Relaxed structures from a DFT study of the reaction N-SiH(NMe2)2* + H → N-SiH(NMe2)* + HNMe2 (ligand's removal by a hydrogen atom; following N-H* + SiH(NMe2)3 → N-SiH(NMe2)2* + HNMe2; the grafted Si is bonded to one NH of the surface) on β-Si3N4(0001) with 6.0 NH2 and 6.0 NH per nm²

They can include metastable forms and reference structures, such as a clean host or a free molecule. Learned potentials proposed many of the starting structures, and made any amorphous part.

A slab (C4H58N71Si46, net moment 1 μB), relaxed in r2SCAN+rVV10 with the first 60 atoms held:
179
Lattice="13.1581 0 0 -6.5791 11.3953 0 0 0 25" pbc="T T F"
H 10.907 0.976 6
H 6.859 1.361 6
H 1.971 1.461 6
H 4.328 4.775 6
H 0.28 5.159 6
H 8.55 5.26 6
H -2.251 8.573 6
H 6.859 8.958 6
H 1.971 9.058 6
H 4.546 1.866 6.36
H -0.657 2.727 6.36
H 9.268 3.005 6.359
H -2.033 5.664 6.36
H 5.922 6.525 6.36
H 2.69 6.803 6.359
H 4.546 9.463 6.36
H -0.657 10.323 6.36
H -3.89 10.602 6.359
N 8.772 0 7.197
Si 10.487 0.212 7.197
Si 7.731 1.378 7.197
Si 1.52 2.207 7.197
N -0.203 2.392 7.197
N 4.609 2.426 7.197
N 8.752 2.779 7.197
N 2.193 3.798 7.197
Si 3.908 4.011 7.197
Si 1.152 5.177 7.197
Si 8.099 6.006 7.197
N -1.97 6.225 7.197
N 6.376 6.19 7.197
N 2.173 6.577 7.197
N -4.386 7.597 7.197
Si -2.672 7.809 7.197
Si 7.731 8.975 7.197
Si 1.52 9.804 7.197
N -0.203 9.989 7.197
N 4.609 10.023 7.197
N -4.406 10.375 7.197
N 4.386 0 8.649
N 10.985 1.02 8.649
N 1.97 1.372 8.649
N 6.782 1.406 8.649
Si 5.059 1.591 8.649
Si -1.152 2.42 8.649
Si 9.251 3.586 8.649
N -2.193 3.798 8.649
N 4.406 4.818 8.649
N 0.203 5.205 8.649
N 8.549 5.171 8.649
Si -1.52 5.39 8.649
Si 5.427 6.218 8.649
Si 2.672 7.384 8.649
N 4.386 7.597 8.649
N -2.173 8.617 8.649
N 1.97 8.969 8.649
N 6.782 9.003 8.649
Si 5.059 9.188 8.649
Si -1.152 10.017 8.649
Si -3.908 11.183 8.649
Si 10.493 0.201 10.104
Si 7.738 1.389 10.102
Si 1.505 2.209 10.102
N -0.22 2.391 10.097
N 4.617 2.414 10.094
N 8.761 2.791 10.095
N 2.192 3.799 10.129
Si 3.914 3.998 10.102
Si 1.159 5.188 10.102
Si 8.086 6.006 10.102
N -1.962 6.211 10.095
N 6.36 6.19 10.095
N 2.182 6.59 10.094
N -4.387 7.597 10.13
Si -2.665 7.797 10.1
Si 7.738 8.988 10.101
Si 1.505 9.802 10.106
N -0.219 9.989 10.094
N 4.616 10.009 10.096
N -4.4 10.39 10.094
N 2.193 11.393 10.133
N 4.382 0.005 11.643
N 10.989 1 11.56
N 1.951 1.379 11.557
N 6.795 1.42 11.555
Si 5.076 1.589 11.556
Si -1.163 2.407 11.561
Si 9.247 3.6 11.557
N 4.413 4.797 11.556
N 0.216 5.222 11.557
N 8.534 5.175 11.555
Si -1.504 5.386 11.557
Si 5.419 6.201 11.557
Si 2.671 7.397 11.553
N -2.17 8.603 11.551
N 1.944 8.966 11.566
N 6.795 9.018 11.556
Si 5.076 9.183 11.556
Si -1.168 10.01 11.552
Si -3.914 11.203 11.554
N -2.192 3.799 11.651
N 4.389 7.595 11.653
N -0.157 2.419 12.943
N 4.574 2.453 12.942
N 8.752 2.723 12.937
N 6.428 6.217 12.937
N -2.013 6.257 12.937
N 2.199 6.507 12.939
N -0.169 10.029 12.933
N 4.558 10.048 12.938
N -4.405 10.327 12.935
Si 10.47 0.227 13.024
Si 7.72 1.362 13.02
Si 1.538 2.209 13.023
Si 3.902 4.02 13.023
Si 1.143 5.155 13.02
Si 8.123 6.008 13.018
Si -2.678 7.83 13.015
Si 7.73 8.962 13.013
Si 1.52 9.81 13.027
N 2.196 3.797 13.178
N -4.383 7.599 13.18
N 2.188 11.391 13.181
H 4.169 1.821 13.632
H 9.504 2.684 13.624
H -0.498 3.087 13.633
H -2.426 5.626 13.625
H 2.994 6.384 13.57
H 6.087 6.889 13.621
H 4.172 9.417 13.634
H -3.649 10.289 13.618
H -0.522 10.684 13.629
H 1.873 7.902 14.211
N 10.904 1.118 14.437
N 6.735 1.292 14.438
N 2.104 1.382 14.431
N 4.33 4.936 14.416
N 0.148 5.102 14.431
N 8.686 5.179 14.426
N -2.252 8.738 14.422
N 1.972 8.902 14.428
N 6.733 8.901 14.425
H -0.517 5.857 14.534
H 1.782 0.437 14.582
H 11.879 1.329 14.589
H 6.084 2.047 14.599
H 8.373 4.23 14.571
H 5.298 5.149 14.6
H -1.273 8.904 14.616
H 6.092 9.669 14.565
H 10.449 0.805 15.284
H 7.257 1.065 15.274
H 2.06 1.93 15.279
H 3.788 4.799 15.257
H 0.689 4.993 15.281
H 8.65 5.718 15.279
H 4.229 7.888 15.316
H -2.744 8.446 15.255
H 7.236 8.686 15.275
Si 1.799 9.27 16.08
H 2.138 10.709 16.281
C 4.246 8.007 16.397
H 2.314 6.38 16.484
H 4.893 8.859 16.649
H -1.245 7.622 16.683
H -1.512 10.215 16.708
H 4.692 7.104 16.826
H 0.394 6.995 16.921
N 2.898 8.189 16.918
N 0.277 9.088 16.851
H -0.053 11.148 17.045
C -0.29 7.801 17.196
C -0.556 10.203 17.248
H -0.479 7.731 18.277
H -0.779 10.162 18.324
C 2.886 8.182 18.374
H 3.221 7.208 18.745
H 1.88 8.369 18.746
H 3.556 8.95 18.783

A slab (C4H58N71Si46, net moment 1 μB), relaxed in r2SCAN+rVV10 with the first 60 atoms held:
179
Lattice="13.1581 0 0 -6.5791 11.3953 0 0 0 25" pbc="T T F"
H 10.907 0.976 6
H 6.859 1.361 6
H 1.971 1.461 6
H 4.328 4.775 6
H 0.28 5.159 6
H 8.55 5.26 6
H -2.251 8.573 6
H 6.859 8.958 6
H 1.971 9.058 6
H 4.546 1.866 6.36
H -0.657 2.727 6.36
H 9.268 3.005 6.359
H -2.033 5.664 6.36
H 5.922 6.525 6.36
H 2.69 6.803 6.359
H 4.546 9.463 6.36
H -0.657 10.323 6.36
H -3.89 10.602 6.359
N 8.772 0 7.197
Si 10.487 0.212 7.197
Si 7.731 1.378 7.197
Si 1.52 2.207 7.197
N -0.203 2.392 7.197
N 4.609 2.426 7.197
N 8.752 2.779 7.197
N 2.193 3.798 7.197
Si 3.908 4.011 7.197
Si 1.152 5.177 7.197
Si 8.099 6.006 7.197
N -1.97 6.225 7.197
N 6.376 6.19 7.197
N 2.173 6.577 7.197
N -4.386 7.597 7.197
Si -2.672 7.809 7.197
Si 7.731 8.975 7.197
Si 1.52 9.804 7.197
N -0.203 9.989 7.197
N 4.609 10.023 7.197
N -4.406 10.375 7.197
N 4.386 0 8.649
N 10.985 1.02 8.649
N 1.97 1.372 8.649
N 6.782 1.406 8.649
Si 5.059 1.591 8.649
Si -1.152 2.42 8.649
Si 9.251 3.586 8.649
N -2.193 3.798 8.649
N 4.406 4.818 8.649
N 0.203 5.205 8.649
N 8.549 5.171 8.649
Si -1.52 5.39 8.649
Si 5.427 6.218 8.649
Si 2.672 7.384 8.649
N 4.386 7.597 8.649
N -2.173 8.617 8.649
N 1.97 8.969 8.649
N 6.782 9.003 8.649
Si 5.059 9.188 8.649
Si -1.152 10.017 8.649
Si -3.908 11.183 8.649
Si 10.493 0.201 10.104
Si 7.738 1.389 10.102
Si 1.505 2.209 10.102
N -0.221 2.392 10.097
N 4.617 2.413 10.094
N 8.761 2.791 10.095
N 2.193 3.799 10.13
Si 3.914 3.998 10.102
Si 1.159 5.188 10.102
Si 8.086 6.006 10.102
N -1.962 6.212 10.095
N 6.361 6.19 10.095
N 2.182 6.59 10.094
N -4.387 7.597 10.13
Si -2.666 7.797 10.1
Si 7.738 8.988 10.101
Si 1.505 9.802 10.106
N -0.219 9.989 10.094
N 4.616 10.009 10.096
N -4.401 10.39 10.094
N 2.193 11.393 10.133
N 4.382 0.004 11.642
N 10.989 1.001 11.56
N 1.95 1.379 11.557
N 6.794 1.42 11.555
Si 5.076 1.588 11.556
Si -1.163 2.407 11.561
Si 9.247 3.601 11.557
N 4.413 4.798 11.556
N 0.216 5.222 11.558
N 8.534 5.175 11.555
Si -1.504 5.387 11.558
Si 5.419 6.202 11.557
Si 2.671 7.397 11.553
N -2.17 8.602 11.551
N 1.944 8.966 11.566
N 6.795 9.018 11.555
Si 5.076 9.183 11.556
Si -1.169 10.01 11.552
Si -3.914 11.203 11.554
N -2.192 3.799 11.652
N 4.389 7.595 11.652
N -0.157 2.419 12.943
N 4.572 2.452 12.942
N 8.752 2.723 12.937
N 6.428 6.216 12.936
N -2.013 6.257 12.938
N 2.2 6.507 12.94
N -0.17 10.029 12.933
N 4.557 10.048 12.938
N -4.405 10.326 12.935
Si 10.469 0.227 13.024
Si 7.719 1.362 13.02
Si 1.538 2.209 13.023
Si 3.902 4.02 13.021
Si 1.144 5.155 13.021
Si 8.123 6.008 13.018
Si -2.678 7.83 13.016
Si 7.73 8.962 13.014
Si 1.519 9.81 13.027
N 2.197 3.797 13.178
N -4.383 7.599 13.18
N 2.187 11.391 13.18
H 4.165 1.82 13.63
H 9.503 2.684 13.625
H -0.497 3.089 13.633
H -2.425 5.627 13.625
H 2.994 6.385 13.572
H 6.085 6.886 13.623
H 4.171 9.417 13.634
H -3.648 10.286 13.617
H -0.523 10.683 13.629
H 1.877 7.906 14.219
N 10.903 1.117 14.437
N 6.734 1.292 14.438
N 2.104 1.381 14.43
N 4.334 4.937 14.415
N 0.149 5.102 14.432
N 8.686 5.179 14.426
N -2.254 8.74 14.422
N 1.971 8.906 14.431
N 6.732 8.901 14.425
H -0.516 5.857 14.533
H 1.785 0.434 14.576
H 11.878 1.329 14.589
H 6.082 2.046 14.598
H 8.373 4.231 14.573
H 5.306 5.138 14.592
H -1.277 8.907 14.62
H 6.091 9.669 14.566
H 10.447 0.806 15.284
H 7.254 1.063 15.274
H 2.053 1.926 15.28
H 3.811 4.761 15.262
H 0.693 4.998 15.281
H 8.654 5.719 15.279
H 4.238 7.945 15.341
H -2.75 8.451 15.254
H 7.233 8.683 15.276
Si 1.783 9.283 16.08
H 2.093 10.73 16.272
C 4.244 8.05 16.423
H 2.306 6.406 16.474
H -1.259 7.608 16.68
H 4.89 8.898 16.693
H 4.685 7.141 16.845
N 0.255 9.081 16.836
H -1.551 10.184 16.752
H 0.388 6.99 16.882
N 2.892 8.227 16.932
H -0.096 11.137 17.047
C -0.297 7.787 17.178
C -0.579 10.185 17.264
H -0.467 7.702 18.261
H -0.769 10.139 18.346
C 2.863 8.212 18.387
H 1.849 8.374 18.749
H 3.216 7.245 18.757
H 3.511 8.993 18.81

A slab (C4H58N71Si46, net moment 1 μB), relaxed in r2SCAN+rVV10 with the first 60 atoms held:
179
Lattice="13.1581 0 0 -6.5791 11.3953 0 0 0 25" pbc="T T F"
H 10.907 0.976 6
H 6.859 1.361 6
H 1.971 1.461 6
H 4.328 4.775 6
H 0.28 5.159 6
H 8.55 5.26 6
H -2.251 8.573 6
H 6.859 8.958 6
H 1.971 9.058 6
H 4.546 1.866 6.36
H -0.657 2.727 6.36
H 9.268 3.005 6.359
H -2.033 5.664 6.36
H 5.922 6.525 6.36
H 2.69 6.803 6.359
H 4.546 9.463 6.36
H -0.657 10.323 6.36
H -3.89 10.602 6.359
N 8.772 0 7.197
Si 10.487 0.212 7.197
Si 7.731 1.378 7.197
Si 1.52 2.207 7.197
N -0.203 2.392 7.197
N 4.609 2.426 7.197
N 8.752 2.779 7.197
N 2.193 3.798 7.197
Si 3.908 4.011 7.197
Si 1.152 5.177 7.197
Si 8.099 6.006 7.197
N -1.97 6.225 7.197
N 6.376 6.19 7.197
N 2.173 6.577 7.197
N -4.386 7.597 7.197
Si -2.672 7.809 7.197
Si 7.731 8.975 7.197
Si 1.52 9.804 7.197
N -0.203 9.989 7.197
N 4.609 10.023 7.197
N -4.406 10.375 7.197
N 4.386 0 8.649
N 10.985 1.02 8.649
N 1.97 1.372 8.649
N 6.782 1.406 8.649
Si 5.059 1.591 8.649
Si -1.152 2.42 8.649
Si 9.251 3.586 8.649
N -2.193 3.798 8.649
N 4.406 4.818 8.649
N 0.203 5.205 8.649
N 8.549 5.171 8.649
Si -1.52 5.39 8.649
Si 5.427 6.218 8.649
Si 2.672 7.384 8.649
N 4.386 7.597 8.649
N -2.173 8.617 8.649
N 1.97 8.969 8.649
N 6.782 9.003 8.649
Si 5.059 9.188 8.649
Si -1.152 10.017 8.649
Si -3.908 11.183 8.649
Si 10.493 0.201 10.103
Si 7.738 1.389 10.102
Si 1.505 2.209 10.102
N -0.22 2.392 10.097
N 4.617 2.414 10.094
N 8.761 2.791 10.095
N 2.192 3.799 10.13
Si 3.914 3.998 10.102
Si 1.159 5.188 10.102
Si 8.086 6.006 10.102
N -1.962 6.212 10.095
N 6.361 6.189 10.095
N 2.182 6.59 10.094
N -4.387 7.597 10.131
Si -2.666 7.797 10.101
Si 7.738 8.988 10.101
Si 1.505 9.802 10.105
N -0.219 9.989 10.095
N 4.616 10.009 10.096
N -4.4 10.39 10.094
N 2.193 11.393 10.133
N 4.382 0.005 11.643
N 10.99 1 11.56
N 1.95 1.379 11.557
N 6.795 1.42 11.555
Si 5.076 1.589 11.556
Si -1.163 2.407 11.561
Si 9.248 3.6 11.556
N 4.412 4.798 11.556
N 0.216 5.221 11.557
N 8.536 5.175 11.555
Si -1.505 5.387 11.557
Si 5.42 6.201 11.557
Si 2.671 7.397 11.554
N -2.17 8.603 11.551
N 1.945 8.967 11.567
N 6.795 9.017 11.556
Si 5.076 9.182 11.556
Si -1.169 10.01 11.552
Si -3.914 11.203 11.554
N -2.192 3.799 11.652
N 4.389 7.594 11.655
N -0.157 2.418 12.943
N 4.573 2.453 12.942
N 8.753 2.723 12.937
N 6.429 6.214 12.937
N -2.012 6.258 12.938
N 2.197 6.508 12.941
N -0.169 10.029 12.934
N 4.558 10.048 12.938
N -4.405 10.327 12.935
Si 10.47 0.227 13.023
Si 7.72 1.363 13.02
Si 1.538 2.208 13.023
Si 3.901 4.02 13.022
Si 1.143 5.154 13.019
Si 8.125 6.008 13.019
Si -2.678 7.831 13.016
Si 7.73 8.963 13.014
Si 1.52 9.811 13.027
N 2.196 3.797 13.178
N -4.383 7.6 13.18
N 2.187 11.392 13.18
H 4.167 1.821 13.631
H 9.508 2.677 13.621
H -0.497 3.089 13.632
H -2.422 5.627 13.625
H 2.992 6.385 13.572
H 6.085 6.883 13.623
H 4.172 9.417 13.635
H -3.649 10.289 13.617
H -0.523 10.683 13.63
H 1.876 7.907 14.22
N 10.904 1.117 14.437
N 6.734 1.292 14.438
N 2.104 1.382 14.431
N 4.328 4.937 14.417
N 0.145 5.096 14.429
N 8.69 5.179 14.425
N -2.254 8.738 14.423
N 1.973 8.908 14.431
N 6.733 8.901 14.426
H -0.518 5.851 14.539
H 1.784 0.436 14.58
H 11.88 1.329 14.587
H 6.083 2.047 14.597
H 8.386 4.226 14.564
H 5.299 5.137 14.601
H -1.277 8.907 14.624
H 6.095 9.671 14.569
H 10.45 0.804 15.284
H 7.257 1.068 15.274
H 2.058 1.928 15.28
H 3.798 4.768 15.26
H 0.682 4.969 15.279
H 8.653 5.712 15.281
H 4.245 7.951 15.341
H -2.754 8.456 15.254
H 7.234 8.679 15.275
Si 1.789 9.284 16.081
H 2.111 10.728 16.275
C 4.249 8.056 16.423
H 2.33 6.38 16.514
H -1.254 7.616 16.684
H 4.886 8.911 16.692
H -1.542 10.194 16.749
H 4.699 7.152 16.846
N 0.262 9.088 16.841
H 0.393 6.997 16.885
N 2.894 8.221 16.93
H -0.086 11.145 17.047
C -0.292 7.794 17.182
C -0.572 10.193 17.264
H -0.461 7.709 18.265
H -0.765 10.149 18.345
C 2.867 8.211 18.385
H 1.853 8.375 18.748
H 3.221 7.245 18.759
H 3.515 8.993 18.804

A slab (C2H51N70Si46, net moment 1 μB), relaxed in r2SCAN+rVV10 with the first 60 atoms held:
169
Lattice="13.1581 0 0 -6.5791 11.3953 0 0 0 25" pbc="T T F"
H 10.907 0.976 6
H 6.859 1.361 6
H 1.971 1.461 6
H 4.328 4.775 6
H 0.28 5.159 6
H 8.55 5.26 6
H -2.251 8.573 6
H 6.859 8.958 6
H 1.971 9.058 6
H 4.546 1.866 6.36
H -0.657 2.727 6.36
H 9.268 3.005 6.359
H -2.033 5.664 6.36
H 5.922 6.525 6.36
H 2.69 6.803 6.359
H 4.546 9.463 6.36
H -0.657 10.323 6.36
H -3.89 10.602 6.359
N 8.772 0 7.197
Si 10.487 0.212 7.197
Si 7.731 1.378 7.197
Si 1.52 2.207 7.197
N -0.203 2.392 7.197
N 4.609 2.426 7.197
N 8.752 2.779 7.197
N 2.193 3.798 7.197
Si 3.908 4.011 7.197
Si 1.152 5.177 7.197
Si 8.099 6.006 7.197
N -1.97 6.225 7.197
N 6.376 6.19 7.197
N 2.173 6.577 7.197
N -4.386 7.597 7.197
Si -2.672 7.809 7.197
Si 7.731 8.975 7.197
Si 1.52 9.804 7.197
N -0.203 9.989 7.197
N 4.609 10.023 7.197
N -4.406 10.375 7.197
N 4.386 0 8.649
N 10.985 1.02 8.649
N 1.97 1.372 8.649
N 6.782 1.406 8.649
Si 5.059 1.591 8.649
Si -1.152 2.42 8.649
Si 9.251 3.586 8.649
N -2.193 3.798 8.649
N 4.406 4.818 8.649
N 0.203 5.205 8.649
N 8.549 5.171 8.649
Si -1.52 5.39 8.649
Si 5.427 6.218 8.649
Si 2.672 7.384 8.649
N 4.386 7.597 8.649
N -2.173 8.617 8.649
N 1.97 8.969 8.649
N 6.782 9.003 8.649
Si 5.059 9.188 8.649
Si -1.152 10.017 8.649
Si -3.908 11.183 8.649
Si 10.489 0.202 10.101
Si 7.74 1.394 10.103
Si 1.511 2.207 10.098
N -0.212 2.401 10.088
N 4.619 2.416 10.096
N 8.764 2.794 10.095
N 2.191 3.802 10.119
Si 3.911 3.997 10.095
Si 1.156 5.185 10.099
Si 8.088 6.012 10.102
N -1.956 6.217 10.095
N 6.356 6.195 10.097
N 2.18 6.594 10.13
N -4.383 7.6 10.12
Si -2.663 7.803 10.106
Si 7.738 8.985 10.102
Si 1.499 9.809 10.091
N -0.219 9.987 10.095
N 4.608 10.004 10.096
N -4.397 10.385 10.091
N 2.19 11.392 10.123
N 10.982 1.022 11.536
N 1.98 1.377 11.536
Si -1.159 2.41 11.544
N 4.384 4.82 11.547
N 8.541 5.186 11.549
N 6.787 8.998 11.547
N 6.801 1.43 11.553
Si 5.085 1.581 11.555
Si 9.25 3.613 11.555
N -2.185 3.805 11.649
N 0.214 5.231 11.557
Si -1.519 5.398 11.564
Si 5.42 6.209 11.561
Si 2.66 7.43 11.577
N -2.159 8.601 11.559
N 1.94 8.979 11.557
Si 5.077 9.196 11.564
Si -1.155 10.004 11.566
Si -3.906 11.191 11.553
N -2.186 11.392 11.649
N 4.369 7.596 11.694
N -0.134 2.371 12.903
N 4.6 2.453 12.941
N 8.736 2.774 12.942
N 6.423 6.203 12.939
N -0.129 10.027 12.939
N 4.586 10.096 12.923
N -4.432 10.334 12.928
Si 10.5 0.272 13.023
Si 7.717 1.411 13.031
Si 1.555 2.17 13.012
Si 3.92 4.002 12.999
Si 1.081 5.037 13.022
Si 8.122 6.006 13.025
N -2.006 6.266 12.955
Si -2.689 7.842 13.032
Si 7.714 8.96 13.021
Si 1.573 9.894 12.986
N 8.791 0.067 13.138
N 2.214 3.779 13.125
N 2.117 6.563 13.13
N 8.767 7.6 13.152
H 3.023 6.21 13.541
H -2.472 5.638 13.615
H 6.09 6.88 13.627
H -3.7 10.313 13.638
H -0.485 10.685 13.634
H 4.226 1.826 13.653
H 9.46 2.776 13.659
H -0.547 2.882 13.677
H 4.284 9.48 13.671
N 2.182 9.018 14.34
N 10.922 1.149 14.44
N 6.747 1.286 14.444
N 2.127 1.399 14.432
N 0.125 4.91 14.42
N 4.263 4.991 14.364
N 8.704 5.21 14.436
N -2.306 8.78 14.42
N 6.719 8.87 14.43
H 5.227 5.221 14.565
H -0.685 5.471 14.616
H -1.346 8.998 14.636
H 1.802 0.473 14.666
H 11.891 1.203 14.723
H 6.114 2.035 14.682
H 8.359 4.289 14.663
H 0.091 7.444 14.68
Si 1.552 7.479 14.662
H 6.153 9.674 14.665
H 10.339 0.966 15.249
H 0.493 4.426 15.226
H 3.768 4.737 15.211
H 2.338 9.602 15.158
H 7.238 0.967 15.271
H 2.201 1.974 15.262
H 8.729 5.79 15.266
H -2.818 8.546 15.261
H 7.21 8.549 15.257
H 4.141 7.592 15.715
N 2.194 6.871 16.101
C 3.545 7.197 16.539
H 0.346 6.193 16.847
H 4.056 6.305 16.923
C 1.395 6.241 17.139
H 3.529 7.944 17.343
H 1.745 5.222 17.354
H 1.456 6.818 18.068

A slab (C2H51N70Si46, net moment 1 μB), relaxed in r2SCAN+rVV10 with the first 60 atoms held:
169
Lattice="13.1581 0 0 -6.5791 11.3953 0 0 0 25" pbc="T T F"
H 10.907 0.976 6
H 6.859 1.361 6
H 1.971 1.461 6
H 4.328 4.775 6
H 0.28 5.159 6
H 8.55 5.26 6
H -2.251 8.573 6
H 6.859 8.958 6
H 1.971 9.058 6
H 4.546 1.866 6.36
H -0.657 2.727 6.36
H 9.268 3.005 6.359
H -2.033 5.664 6.36
H 5.922 6.525 6.36
H 2.69 6.803 6.359
H 4.546 9.463 6.36
H -0.657 10.323 6.36
H -3.89 10.602 6.359
N 8.772 0 7.197
Si 10.487 0.212 7.197
Si 7.731 1.378 7.197
Si 1.52 2.207 7.197
N -0.203 2.392 7.197
N 4.609 2.426 7.197
N 8.752 2.779 7.197
N 2.193 3.798 7.197
Si 3.908 4.011 7.197
Si 1.152 5.177 7.197
Si 8.099 6.006 7.197
N -1.97 6.225 7.197
N 6.376 6.19 7.197
N 2.173 6.577 7.197
N -4.386 7.597 7.197
Si -2.672 7.809 7.197
Si 7.731 8.975 7.197
Si 1.52 9.804 7.197
N -0.203 9.989 7.197
N 4.609 10.023 7.197
N -4.406 10.375 7.197
N 4.386 0 8.649
N 10.985 1.02 8.649
N 1.97 1.372 8.649
N 6.782 1.406 8.649
Si 5.059 1.591 8.649
Si -1.152 2.42 8.649
Si 9.251 3.586 8.649
N -2.193 3.798 8.649
N 4.406 4.818 8.649
N 0.203 5.205 8.649
N 8.549 5.171 8.649
Si -1.52 5.39 8.649
Si 5.427 6.218 8.649
Si 2.672 7.384 8.649
N 4.386 7.597 8.649
N -2.173 8.617 8.649
N 1.97 8.969 8.649
N 6.782 9.003 8.649
Si 5.059 9.188 8.649
Si -1.152 10.017 8.649
Si -3.908 11.183 8.649
Si 10.491 0.201 10.102
Si 7.738 1.39 10.102
Si 1.505 2.209 10.102
N -0.219 2.393 10.095
N 4.615 2.413 10.095
N 8.761 2.792 10.095
N 2.192 3.8 10.131
Si 3.913 3.998 10.101
Si 1.158 5.19 10.102
Si 8.086 6.007 10.102
N -1.962 6.212 10.095
N 6.361 6.19 10.094
N 2.182 6.59 10.096
N -4.386 7.597 10.13
Si -2.665 7.798 10.102
Si 7.738 8.987 10.102
Si 1.505 9.802 10.104
N -0.219 9.988 10.095
N 4.616 10.009 10.095
N -4.4 10.39 10.094
N 2.192 11.393 10.13
N 4.383 0.001 11.646
N 10.988 1.004 11.554
N 1.953 1.378 11.556
N 6.794 1.422 11.554
Si 5.076 1.586 11.555
Si -1.164 2.408 11.557
Si 9.246 3.602 11.557
N 4.411 4.8 11.556
N 0.216 5.226 11.559
N 8.533 5.176 11.556
Si -1.506 5.388 11.559
Si 5.418 6.205 11.556
Si 2.67 7.398 11.556
N -2.17 8.601 11.556
N 1.947 8.967 11.563
N 6.795 9.015 11.556
Si 5.076 9.184 11.555
Si -1.166 10.007 11.556
Si -3.914 11.2 11.555
N -2.193 3.8 11.651
N 4.388 7.596 11.651
N -0.156 2.416 12.937
N 4.57 2.451 12.94
N 8.747 2.729 12.939
N 6.423 6.217 12.938
N -2.019 6.255 12.941
N 2.196 6.513 12.949
N -0.163 10.023 12.936
N 4.563 10.055 12.934
N -4.41 10.326 12.938
Si 10.472 0.232 13.019
Si 7.717 1.367 13.021
Si 1.538 2.206 13.02
Si 3.902 4.018 13.017
Si 1.146 5.155 13.019
Si 8.118 6.009 13.019
Si -2.682 7.83 13.021
Si 7.722 8.962 13.02
Si 1.528 9.817 13.019
N 8.768 0.004 13.165
N 2.196 3.797 13.182
N -4.387 7.599 13.183
H 4.165 1.817 13.629
H 9.5 2.685 13.625
H -0.501 3.083 13.626
H -2.449 5.623 13.616
H 2.997 6.383 13.572
H 6.082 6.895 13.619
H 4.207 9.423 13.645
H -3.654 10.283 13.621
H -0.51 10.688 13.627
H 1.965 7.945 14.288
N 10.905 1.126 14.429
N 6.729 1.282 14.431
N 2.1 1.379 14.429
N 4.332 4.933 14.42
N 0.137 5.082 14.418
N 8.682 5.179 14.427
N -2.253 8.738 14.426
N 6.723 8.89 14.429
N 2.009 8.953 14.442
H -0.56 5.804 14.534
H 1.785 0.43 14.57
H 11.883 1.32 14.583
H 6.078 2.029 14.617
H 8.37 4.229 14.567
H 5.308 5.142 14.568
H -1.279 8.946 14.597
H 6.085 9.654 14.598
H 10.446 0.817 15.275
H 7.206 0.97 15.267
H 2.043 1.917 15.282
H 3.879 4.64 15.274
H 0.616 4.876 15.284
H 8.627 5.717 15.281
H -2.719 8.44 15.272
H 7.21 8.629 15.275
H 0.295 7.329 16.051
Si 2.081 9.501 16.061
H 2.208 10.991 16.107
N 0.614 9.195 16.942
H -1.045 7.913 17.044
C 0.048 7.863 16.97
H 0.411 7.273 17.824
C 0.292 9.969 18.123
H 0.746 10.959 18.062
H -0.794 10.099 18.199
H 0.636 9.489 19.051
